Relaxed structures from a DFT study of a free-standing 1.9 nm thick (10-10) film of Os (P63/mmc); 16 atomic layers, both faces Os-terminated and cut 0.79 Å above the next layer

They can include metastable forms, forms that only their symmetry keeps from distorting, and reference structures, such as a clean host or a free molecule. Many lattices were held, and may come from another functional.

A film (16 Os atoms), relaxed in PBEsol:
16
Lattice="2.7405 0 0 0 4.3192 0 0 0 32.4" pbc="T T F"
Os 0 3.239 7.672
Os 1.37 1.08 8.324
Os 1.37 3.239 9.904
Os 0 1.08 10.675
Os 0 3.239 12.273
Os 1.37 1.08 13.053
Os 1.37 3.239 14.634
Os 0 1.08 15.414
Os 0 3.239 16.986
Os 1.37 1.08 17.766
Os 1.37 3.239 19.347
Os 0 1.08 20.127
Os 0 3.239 21.725
Os 1.37 1.08 22.496
Os 1.37 3.239 24.076
Os 0 1.08 24.728

A film (16 Os atoms), relaxed in r2SCAN:
16
Lattice="2.7405 0 0 0 4.3192 0 0 0 32.4" pbc="T T F"
Os 0 3.239 7.618
Os 1.37 1.08 8.284
Os 1.37 3.239 9.869
Os 0 1.08 10.649
Os 0 3.239 12.247
Os 1.37 1.08 13.038
Os 1.37 3.239 14.621
Os 0 1.08 15.411
Os 0 3.239 16.989
Os 1.37 1.08 17.779
Os 1.37 3.239 19.362
Os 0 1.08 20.153
Os 0 3.239 21.751
Os 1.37 1.08 22.531
Os 1.37 3.239 24.116
Os 0 1.08 24.782

A film (16 Os atoms, net moment 1 μB), relaxed in r2SCAN:
16
Lattice="2.7405 0 0 0 4.3192 0 0 0 32.4" pbc="T T F"
Os 0 3.239 7.623
Os 1.37 1.08 8.283
Os 1.37 3.239 9.868
Os 0 1.08 10.646
Os 0 3.239 12.249
Os 1.37 1.08 13.037
Os 1.37 3.239 14.62
Os 0 1.08 15.41
Os 0 3.239 16.99
Os 1.37 1.08 17.78
Os 1.37 3.239 19.363
Os 0 1.08 20.151
Os 0 3.239 21.754
Os 1.37 1.08 22.532
Os 1.37 3.239 24.117
Os 0 1.08 24.777
